Relaxed crystal structures

LiMo3O2N2 (P21/m), relaxed in r2SCAN:
{"group": "P2_1/m", "cell": {"a": 5.014, "b": 2.835, "c": 10.973, "beta": 99.24}, "sites": [["Li", "2e", 0.7462, 0.25, 0.4917], ["Mo", "2e", 0.2763, 0.25, -0.0019], ["Mo", "2e", 0.3087, 0.25, 0.2561], ["Mo", "2e", 0.8748, 0.75, 0.2597], ["N", "2e", 0.6292, 0.25, 0.1406], ["N", "2e", 0.124, 0.75, 0.1209], ["O", "2e", 0.0559, 0.25, 0.3907], ["O", "2e", 0.5513, 0.75, 0.3699]]}

Mo2AuN (R-3m), relaxed in r2SCAN:
{"group": "R-3m", "cell": {"a": 2.851, "c": 45.451}, "sites": [["Mo", "6c", 0, 0, 0.3587], ["Mo", "6c", 0, 0, 0.4203], ["N", "6c", 0, 0, 0.2771], ["Au", "6c", 0, 0, 0.1394]]}

NaMo3O2N2 (P21/m), relaxed in PBEsol:
{"group": "P2_1/m", "cell": {"a": 5.014, "b": 2.845, "c": 11.459, "beta": 98.31}, "sites": [["Na", "2e", 0.7404, 0.25, 0.4952], ["Mo", "2e", 0.2722, 0.25, -0.0015], ["Mo", "2e", 0.3019, 0.25, 0.242], ["Mo", "2e", 0.862, 0.75, 0.2453], ["N", "2e", 0.6232, 0.25, 0.1319], ["N", "2e", 0.1201, 0.75, 0.1148], ["O", "2e", 0.0412, 0.25, 0.3682], ["O", "2e", 0.5363, 0.75, 0.3501]]}

Mo4PtGaN2 (P2/m), relaxed in r2SCAN:
{"group": "P2/m", "cell": {"a": 4.933, "b": 2.832, "c": 14.616, "beta": 86.41}, "sites": [["Mo", "2m", 0.642, 0, 0.0784], ["Mo", "2n", 0.1412, 0.5, 0.0778], ["Mo", "2m", 0.6027, 0, 0.2712], ["Mo", "2n", 0.115, 0.5, 0.2704], ["N", "2m", 0.2928, 0, 0.1748], ["N", "2n", 0.7934, 0.5, 0.1773], ["Pt", "2m", 0.2568, 0, 0.4314], ["Ga", "2n", 0.7547, 0.5, 0.4192]]}

Mo4PdAuN2 (P2/m), relaxed in r2SCAN:
{"group": "P2/m", "cell": {"a": 4.952, "b": 2.869, "c": 14.641, "beta": 89.69}, "sites": [["Mo", "2m", 0.6665, 0, 0.0775], ["Mo", "2n", 0.1669, 0.5, 0.0774], ["Mo", "2m", 0.6639, 0, 0.2678], ["Mo", "2n", 0.1636, 0.5, 0.2676], ["N", "2m", 0.3318, 0, 0.1746], ["N", "2n", 0.8312, 0.5, 0.1742], ["Pd", "2m", 0.3278, 0, 0.4153], ["Au", "2n", 0.8249, 0.5, 0.4213]]}

TaMo2SnN (P4/nmm), relaxed in r2SCAN:
{"group": "P4/nmm", "origin": 2, "cell": {"a": 3.098, "c": 16.197}, "sites": [["N", "2c", 0.25, 0.25, 0.059], ["Mo", "2c", 0.25, 0.25, 0.1936], ["Sn", "2c", 0.25, 0.25, 0.4076], ["Mo", "2c", 0.25, 0.25, 0.7162], ["Ta", "2c", 0.25, 0.25, 0.9202]]}

NbMo2ZnN (P4/nmm), relaxed in PBEsol:
{"group": "P4/nmm", "origin": 2, "cell": {"a": 3.077, "c": 13.983}, "sites": [["N", "2c", 0.25, 0.25, 0.0705], ["Mo", "2c", 0.25, 0.25, 0.2225], ["Zn", "2c", 0.25, 0.25, 0.4463], ["Mo", "2c", 0.25, 0.25, 0.6742], ["Nb", "2c", 0.25, 0.25, 0.9104]]}

Mo4AuGaN2 (P2/m), relaxed in r2SCAN:
{"group": "P2/m", "cell": {"a": 4.885, "b": 2.918, "c": 14.657, "beta": 87.48}, "sites": [["Mo", "2m", 0.6915, 0, 0.075], ["Mo", "2n", 0.1909, 0.5, 0.0745], ["Mo", "2m", 0.6675, 0, 0.2672], ["Mo", "2n", 0.1762, 0.5, 0.2658], ["N", "2m", 0.345, 0, 0.1736], ["N", "2n", 0.8472, 0.5, 0.1751], ["Au", "2m", 0.301, 0, 0.4289], ["Ga", "2n", 0.8109, 0.5, 0.4145]]}

Mo4AuN2 (P63/mmc), relaxed in r2SCAN:
{"group": "P6_3/mmc", "cell": {"a": 2.86, "c": 25.141}, "sites": [["Mo", "4f", "1/3", "2/3", 0.0452], ["Mo", "4f", "1/3", "2/3", 0.1561], ["N", "4f", "2/3", "1/3", 0.1018], ["Au", "2d", "2/3", "1/3", 0.25]]}

Mo4PdAuN2 (P-3m1), relaxed in r2SCAN:
{"group": "P-3m1", "cell": {"a": 5.723, "c": 29.33}, "sites": [["Pd", "2d", "1/3", "2/3", 0.043], ["Au", "6i", 0.8327, 0.1673, 0.0409], ["Mo", "2d", "2/3", "1/3", 0.1183], ["Mo", "6i", 0.1669, 0.8331, 0.1185], ["N", "2d", "1/3", "2/3", 0.1651], ["N", "6i", 0.833, 0.167, 0.1651], ["Mo", "2d", "2/3", "1/3", 0.2134], ["Mo", "6i", 0.1667, 0.8333, 0.2134], ["Mo", "2d", "1/3", "2/3", 0.2908], ["Mo", "6i", 0.8333, 0.1667, 0.2909], ["N", "2d", "2/3", "1/3", 0.3389], ["N", "6i", 0.1667, 0.8333, 0.3393], ["Mo", "2d", "1/3", "2/3", 0.3861], ["Mo", "6i", 0.8333, 0.1667, 0.386], ["Au", "2d", "2/3", "1/3", 0.462], ["Pd", "6i", 0.1659, 0.8341, 0.459]]}

Mo4PdInN2 (P2/m), relaxed in r2SCAN:
{"group": "P2/m", "cell": {"a": 4.82, "b": 2.946, "c": 15.098, "beta": 85.09}, "sites": [["Mo", "2m", 0.6856, 0, 0.0735], ["Mo", "2n", 0.1853, 0.5, 0.0726], ["Mo", "2m", 0.637, 0, 0.2606], ["Mo", "2n", 0.149, 0.5, 0.259], ["N", "2m", 0.323, 0, 0.1691], ["N", "2n", 0.8258, 0.5, 0.1708], ["Pd", "2m", 0.2602, 0, 0.4197], ["In", "2n", 0.7594, 0.5, 0.4196]]}
